Relaxed surfaces of CuNi3O4 (Cmmm)

Miller indices refer to the conventional cell with roughly a = 5.9 Å, b = 8.9 Å, c = 2.9 Å. A slab's termination, or an adsorbate's site, needn't be the most stable one. Unless it was free, the lattice is the bulk crystal's, which may come from another functional.

A (010) slab (6 Cu, 18 Ni and 24 O atoms), relaxed in r2SCAN+U with the first 16 atoms held:
48
Lattice="5.8022 0 0 0 5.8251 0 0 0 25.3128" pbc="T T F"
O 0.008 2.913 11.462
O 2.909 2.913 11.462
Ni 1.458 1.456 11.654
Ni 4.359 1.456 11.654
Ni 1.458 4.369 11.654
Ni 4.359 4.369 11.654
O 0.007 0 11.846
O 2.908 0 11.846
Ni 0.009 0 13.85
Ni 2.91 0 13.85
O 1.46 1.538 13.85
O 4.361 1.538 13.85
Cu 0.009 2.913 13.85
Cu 2.91 2.913 13.85
O 1.46 4.287 13.85
O 4.361 4.287 13.85
O 0.001 0 7.129
O 2.902 0 7.129
Ni 1.452 1.428 7.33
Ni 4.354 1.428 7.33
Ni 1.452 4.397 7.33
Ni 4.354 4.397 7.33
O 0.002 2.913 7.416
O 2.903 2.913 7.416
Cu 0.005 0 9.446
Cu 2.906 0 9.446
Ni 0.007 2.913 9.448
Ni 2.908 2.913 9.448
O 1.457 1.385 9.47
O 4.358 1.385 9.47
O 1.457 4.44 9.47
O 4.358 4.44 9.47
O 0.012 0 15.857
O 2.913 0 15.857
Ni 1.462 1.446 16.053
Ni 4.363 1.446 16.053
Ni 1.462 4.379 16.053
Ni 4.363 4.379 16.053
O 0.009 2.913 16.218
O 2.91 2.913 16.218
O 1.463 1.399 18.207
O 4.364 1.399 18.207
Ni 0.014 2.913 18.191
Ni 2.915 2.913 18.191
O 1.463 4.426 18.207
O 4.364 4.426 18.207
Cu 0.01 0 18.305
Cu 2.911 0 18.305

A (201) slab (6 Cu, 18 Ni and 24 O atoms), relaxed in r2SCAN+U:
48
Lattice="6.0145 0 0 0.398 6.0044 0 0 0 24.5325" pbc="T T F"
Ni 5.996 0.01 7.147
O 1.486 1.41 7.117
O 4.539 1.569 7.086
Cu 3.2 3.01 7.054
O 4.897 4.603 7.116
Ni 3.003 0.022 7.157
Ni 6.186 2.998 7.157
O 1.846 4.45 7.17
O 3.135 0.127 9.18
Ni 1.61 1.518 9.177
Ni 4.593 1.518 9.164
O 6.077 2.884 9.182
O 3.163 3.046 9.222
Cu 1.809 4.492 9.164
Ni 4.79 4.496 9.175
O 0.433 5.965 9.205
Ni 3.008 0.001 11.236
Cu 6.011 0.003 11.225
O 1.731 1.621 11.246
Ni 6.212 3.001 11.236
O 4.681 4.384 11.247
O 1.753 4.556 11.175
O 4.654 1.455 11.294
Ni 3.207 3.002 11.253
O 5.978 0.041 13.238
Ni 1.609 1.495 13.296
Cu 4.62 1.494 13.307
O 0.334 3.116 13.286
Ni 1.808 4.498 13.279
Ni 4.818 4.499 13.296
O 3.284 5.88 13.286
O 3.262 2.945 13.357
O 4.582 1.536 15.328
O 1.852 4.455 15.31
O 1.482 1.369 15.353
Ni 0.225 3.004 15.357
Cu 3.205 3.009 15.369
O 4.953 4.617 15.351
Ni 0.422 5.983 15.369
Ni 3.404 5.982 15.356
O 3.13 0.085 17.415
Ni 1.613 1.473 17.376
Ni 4.635 1.485 17.385
O 6.133 2.898 17.417
O 3.169 3.05 17.363
Ni 4.842 4.502 17.375
O 0.475 5.932 17.446
Cu 1.813 4.489 17.479
